Relaxed crystal structures

Ni3Be (Pm-3m), relaxed in r2SCAN:
{"group": "Pm-3m", "cell": {"a": 3.399}, "sites": [["Ni", "3c", 0, 0.5, 0.5], ["Be", "1a", 0, 0, 0]]}

LiNi3B (Pm-3m), relaxed in r2SCAN:
{"group": "Pm-3m", "cell": {"a": 3.772}, "sites": [["Ni", "3c", 0, 0.5, 0.5], ["Li", "1a", 0, 0, 0], ["B", "1b", 0.5, 0.5, 0.5]]}
